Relaxed surfaces of Na2Al7Cu (P4mm)

Miller indices refer to the conventional cell with roughly a = 4.2 Å, c = 11.5 Å. A slab's termination, or an adsorbate's site, needn't be the most stable one. Unless it was free, the lattice is the bulk crystal's, which may come from another functional.

A (001) slab (14 Al, 2 Cu and 4 Na atoms), relaxed in r2SCAN+rVV10 with the first 6 atoms held:
20
Lattice="4.032 0 0 0 8.0641 0 0 0 26.7292" pbc="T T F"
Cu 0 0 11.946
Cu 0 4.032 11.946
Na 2.016 2.016 13.088
Na 2.016 6.048 13.088
Al 0 0 14.392
Al 0 4.032 14.392
Na 0 0 7.756
Al 2.016 2.267 8.738
Al 2.016 5.797 8.738
Al 2.016 0 10.435
Al 0 2.027 10.508
Al 0 6.037 10.508
Al 2.016 4.032 10.647
Al 2.016 0 16.04
Al 0 2.011 16.178
Al 0 6.053 16.178
Al 2.016 4.032 16.251
Al 2.016 1.766 17.997
Al 2.016 6.298 17.997
Na 0 4.032 19.016

A (103) slab (56 Al, 8 Cu and 16 Na atoms), relaxed in r2SCAN+rVV10 with the first 32 atoms held:
80
Lattice="8.0641 0 0 0 16.9748 0 0 0 26.1352" pbc="T T F"
Al 0 4.68 11.508
Al 4.032 4.68 11.508
Al 0 1.966 11.625
Al 4.032 1.966 11.625
Al 2.016 13.31 11.653
Al 6.048 13.31 11.653
Al 2.016 10.622 11.797
Al 6.048 10.622 11.797
Na 2.016 16.59 12.111
Na 6.048 16.59 12.111
Na 0 8.296 12.308
Na 4.032 8.296 12.308
Cu 0 14.352 12.711
Cu 4.032 14.352 12.711
Al 2.016 5.913 12.761
Al 6.048 5.913 12.761
Al 2.016 3.243 12.923
Al 6.048 3.243 12.923
Al 0 11.873 13.068
Al 4.032 11.873 13.068
Al 0 1.807 14.337
Al 4.032 1.807 14.337
Al 2.016 10.437 14.482
Al 6.048 10.437 14.482
Al 0 16.068 14.454
Al 4.032 16.068 14.454
Al 2.016 7.749 14.626
Al 6.048 7.749 14.626
Na 2.016 13.716 14.94
Na 6.048 13.716 14.94
Na 0 5.423 15.137
Na 4.032 5.423 15.137
Al 0 15.32 7.83
Al 0 4.955 8.731
Al 4.032 4.987 8.751
Al 0 7.542 8.898
Al 4.032 7.568 8.921
Al 2.129 16.397 8.896
Al 5.935 16.397 8.896
Al 1.942 13.75 8.95
Al 6.122 13.75 8.95
Na 2.029 2.6 9.077
Na 6.035 2.6 9.077
Na 0 11.263 9.329
Na 4.032 11.313 9.312
Cu 0 0.293 9.775
Cu 4.032 0.367 9.895
Al 2.006 8.846 9.886
Al 6.059 8.846 9.886
Al 2.01 6.165 10.136
Al 6.054 6.165 10.136
Al 4.032 14.853 10.215
Al 0 14.843 10.443
Cu 4.032 11.426 15.528
Cu 0 11.368 15.586
Al 2.009 3.006 15.677
Al 6.055 3.006 15.677
Al 2.017 0.316 15.79
Al 6.048 0.316 15.79
Al 4.032 9.008 15.877
Al 0 8.897 15.997
Al 4.032 15.746 17.035
Al 0 13.171 17.248
Al 0 15.91 17.232
Al 2.138 7.55 17.27
Al 5.926 7.55 17.27
Al 4.032 13.085 17.277
Cu 0 6.647 17.542
Al 1.738 4.888 17.586
Al 6.326 4.888 17.586
Na 2.008 10.786 17.858
Na 6.056 10.786 17.858
Na 0 2.213 18.263
Cu 4.032 8.411 18.266
Al 2.03 14.44 18.312
Al 6.034 14.44 18.312
Al 4.032 5.934 18.43
Al 2.237 0.072 18.513
Al 5.827 0.072 18.513
Na 4.032 2.682 18.476

A (001) slab (7 Al, 1 Cu and 2 Na atoms), relaxed in r2SCAN+rVV10 with the first 5 atoms held:
10
Lattice="4.032 0 0 0 4.032 0 0 0 25.4613" pbc="T T F"
Cu 0 0 10.678
Na 2.016 2.016 11.82
Al 0 0 13.124
Al 2.016 0 14.944
Al 0 2.016 14.944
Al 2.016 2.016 7.548
Al 2.016 0 9.249
Al 0 2.016 9.249
Al 2.016 2.016 16.749
Na 0 0 17.938

A (105) slab (42 Al, 6 Cu and 12 Na atoms), relaxed in r2SCAN+rVV10 with the first 24 atoms held:
60
Lattice="4.032 0 0 0 23.415 0 0 0 29.0387" pbc="T T F"
Al 0 15.699 11.913
Al 2.016 4.095 12.088
Al 2.016 13.963 12.938
Al 0 2.359 13.113
Na 2.016 7.166 13.324
Cu 0 4.85 13.366
Al 0 9.565 13.421
Al 2.016 16.592 13.426
Na 0 19.015 13.562
Al 2.016 21.395 13.628
Al 0 12.227 13.963
Al 2.016 0.623 14.138
Al 2.016 10.491 14.989
Al 0 22.302 15.164
Cu 0 1.378 15.417
Na 2.016 3.695 15.375
Al 0 6.094 15.472
Al 2.016 13.121 15.476
Na 0 15.543 15.613
Al 2.016 17.924 15.679
Al 0 8.756 16.014
Al 2.016 20.566 16.189
Al 2.016 7.02 17.039
Al 0 18.831 17.214
Na 0 6.175 7.563
Al 2.016 8.562 7.583
Al 2.016 11.098 8.225
Na 2.016 14.207 8.956
Al 0 9.367 9.112
Cu 0 11.841 9.329
Al 0 16.592 9.275
Na 0 2.527 9.461
Al 2.016 4.892 9.521
Al 2.016 7.558 10.093
Al 0 19.076 10.086
Al 2.016 17.416 10.903
Al 0 5.808 11.083
Na 0 22.486 11.269
Cu 0 8.274 11.35
Na 2.016 10.689 11.394
Al 0 13.099 11.377
Al 2.016 20.062 11.375
Al 2.016 1.438 11.578
Na 2.016 0.11 17.072
Cu 0 21.322 17.477
Al 2.016 9.61 17.582
Al 0 2.312 17.751
Al 2.016 14.328 17.781
Al 0 5.294 18.029
Na 0 11.922 18.028
Al 2.016 16.983 18.231
Al 2.016 3.737 18.84
Al 0 15.285 19.082
Al 0 23.142 19.203
Cu 0 17.666 19.311
Na 2.016 20.277 19.431
Al 2.016 6.288 19.647
Al 2.016 1.301 19.864
Al 0 2.826 20.699
Al 2.016 4.437 21.522

A (105) slab (63 Al, 9 Cu and 18 Na atoms), relaxed in r2SCAN+rVV10 with the first 30 atoms held:
90
Lattice="4.032 0 0 0 23.415 0 0 0 35.1909" pbc="T T F"
Al 2.016 10.491 14.989
Al 0 22.302 15.164
Cu 0 1.378 15.417
Na 2.016 3.695 15.375
Al 0 6.094 15.472
Al 2.016 13.121 15.476
Na 0 15.543 15.613
Al 2.016 17.924 15.679
Al 0 8.756 16.014
Al 2.016 20.566 16.189
Al 2.016 7.02 17.039
Al 0 18.831 17.214
Na 2.016 0.223 17.426
Al 0 2.622 17.523
Al 2.016 9.649 17.527
Cu 0 21.322 17.468
Na 0 12.071 17.664
Al 2.016 14.452 17.73
Al 0 5.284 18.065
Al 2.016 17.095 18.24
Al 2.016 3.548 19.09
Al 0 15.359 19.265
Cu 0 17.85 19.518
Na 2.016 20.167 19.476
Al 2.016 6.178 19.578
Al 0 22.566 19.573
Na 0 8.6 19.714
Al 2.016 10.981 19.781
Al 0 1.812 20.116
Al 2.016 13.623 20.291
Na 0 6.122 7.548
Al 2.016 8.527 7.611
Al 2.016 11.064 8.23
Na 2.016 14.186 8.888
Al 0 9.328 9.135
Cu 0 11.815 9.339
Al 0 16.577 9.267
Na 0 2.519 9.429
Al 2.016 4.874 9.516
Al 2.016 7.545 10.115
Al 0 19.062 10.095
Al 2.016 17.423 10.905
Al 0 5.8 11.083
Na 0 22.488 11.175
Al 0 13.159 11.344
Cu 0 8.259 11.406
Na 2.016 10.706 11.403
Al 2.016 20.08 11.359
Al 2.016 1.443 11.583
Al 0 15.794 11.905
Al 2.016 4.1 12.122
Al 2.016 13.988 12.925
Al 0 2.369 13.139
Cu 0 4.857 13.376
Na 2.016 7.163 13.372
Al 0 9.583 13.454
Al 2.016 16.596 13.465
Na 0 19.054 13.596
Al 2.016 21.472 13.571
Al 0 12.239 13.946
Al 2.016 0.659 14.161
Al 2.016 23.394 21.228
Al 0 11.9 21.25
Al 0 19.141 21.467
Cu 0 14.412 21.571
Na 2.016 16.715 21.563
Al 2.016 2.587 21.682
Na 0 5.063 21.741
Al 2.016 7.578 21.833
Al 0 21.756 22.221
Al 2.016 10.199 22.333
Al 2.016 19.974 22.866
Na 2.016 13.198 23.213
Al 0 8.539 23.327
Cu 0 11.034 23.617
Al 2.016 3.896 23.934
Al 0 15.504 23.863
Al 0 18.528 24.118
Al 2.016 22.326 24.073
Na 0 1.359 24.154
Al 2.016 6.582 24.347
Al 2.016 17.019 24.909
Al 0 4.905 25.195
Al 0 12.939 25.327
Cu 0 7.298 25.39
Na 2.016 9.921 25.551
Al 2.016 19.827 25.562
Al 2.016 14.579 25.964
Al 0 16.254 26.752
Al 2.016 18.002 27.475
